Relaxed structures: Fm-3m Ag(111) on R-3 La4Ti3O12(0001)

4 cells of Ag(111) on 1 of La4Ti3O12(0001), with [01-1] along [1-210]; the film is strained by −3.9% and −3.9% in the plane and +3.2% along its normal. The learned potential PET-MAD placed the film on the substrate, for up to three pairs of terminations. DFT then relaxed up to 6 Å on each side of the interface, with the rest of the substrate held and the rest of the film rigid, and the same atoms of each slab alone.

The interface (Ag20La12O36Ti9), relaxed in r2SCAN+rVV10:
77
Lattice="5.5496 0 0 -2.7748 4.8061 0 0 0 50.4" pbc="T T F"
La 0 3.211 7.025
O 3.93 0.423 7.054
O 1.173 1.196 7.056
O 3.224 3.193 7.055
Ti 2.774 1.603 7.835
La 5.548 0.001 8.963
O -1.185 2.112 9.174
O 1.534 2.727 9.168
O -0.358 4.768 9.165
Ti 0 3.204 10.306
O 0.339 1.615 11.36
O -1.54 3.713 11.363
O 1.22 4.294 11.352
La 2.775 1.602 11.459
Ti 0 0 12.642
O 1.602 0.502 13.458
O 4.314 1.136 13.458
O 2.409 3.168 13.458
La 0 3.204 13.76
La 2.775 1.602 15.458
O 0.366 1.638 15.76
O -1.539 3.67 15.76
O 1.173 4.304 15.76
Ti 0 0 16.576
La 0 3.204 17.759
O 1.549 0.525 17.877
O 4.321 1.079 17.877
O 2.454 3.202 17.877
Ti 2.775 1.602 18.956
O 3.095 0.002 20.036
O 1.229 2.125 20.036
O 4.001 2.679 20.036
La 0 0 20.153
Ti 0 3.204 21.336
O -0.366 1.566 22.152
O 1.602 3.706 22.152
O -1.235 4.34 22.152
La 2.775 1.602 22.454
La 0 0 24.152
O 3.141 0.036 24.454
O 1.236 2.068 24.454
O 3.948 2.702 24.454
Ti 0 3.204 25.27
La 2.775 1.603 26.463
O -0.324 1.597 26.565
O 1.554 3.728 26.564
O -1.23 4.29 26.562
Ti 0.001 0 27.613
O 4.018 0.5 28.742
O 1.202 1.076 28.741
O 3.112 3.224 28.733
La 0.001 3.205 28.933
Ti 2.776 1.604 30.065
La 0 0.002 30.921
O 2.376 0.015 30.886
O 4.355 2.058 30.882
O 1.596 2.753 30.868
Ag 2.776 0.026 33.541
Ag -1.364 2.414 33.543
Ag 1.412 2.439 33.558
Ag 0.017 0.025 33.935
Ag 0.012 3.244 36
Ag 1.42 0.85 36.138
Ag 4.158 0.848 36.137
Ag 2.792 3.218 36.142
Ag 0.029 1.634 38.517
Ag 2.804 1.634 38.517
Ag -1.358 4.037 38.517
Ag 1.417 4.037 38.517
Ag 0.034 0.031 40.938
Ag 2.809 0.031 40.938
Ag -1.353 2.434 40.938
Ag 1.421 2.434 40.938
Ag 1.421 0.833 43.387
Ag 4.195 0.833 43.387
Ag 0.033 3.236 43.387
Ag 2.808 3.236 43.387

The strained slab of Fm-3m Ag(111) alone (Ag20), relaxed in r2SCAN+rVV10:
20
Lattice="5.5496 0 0 -2.7748 4.8061 0 0 0 23.04" pbc="T T F"
Ag 0.024 0.056 6.65
Ag 2.799 0.056 6.65
Ag -1.364 2.459 6.65
Ag 1.411 2.459 6.65
Ag 1.411 0.858 9.1
Ag 4.186 0.858 9.1
Ag 0.024 3.261 9.1
Ag 2.798 3.261 9.1
Ag 0.022 1.661 11.52
Ag 2.797 1.661 11.52
Ag -1.365 4.064 11.52
Ag 1.41 4.064 11.52
Ag 0.027 0.058 13.94
Ag 2.802 0.058 13.94
Ag -1.36 2.461 13.94
Ag 1.415 2.461 13.94
Ag 1.414 0.86 16.39
Ag 4.188 0.86 16.39
Ag 0.026 3.263 16.39
Ag 2.801 3.263 16.39
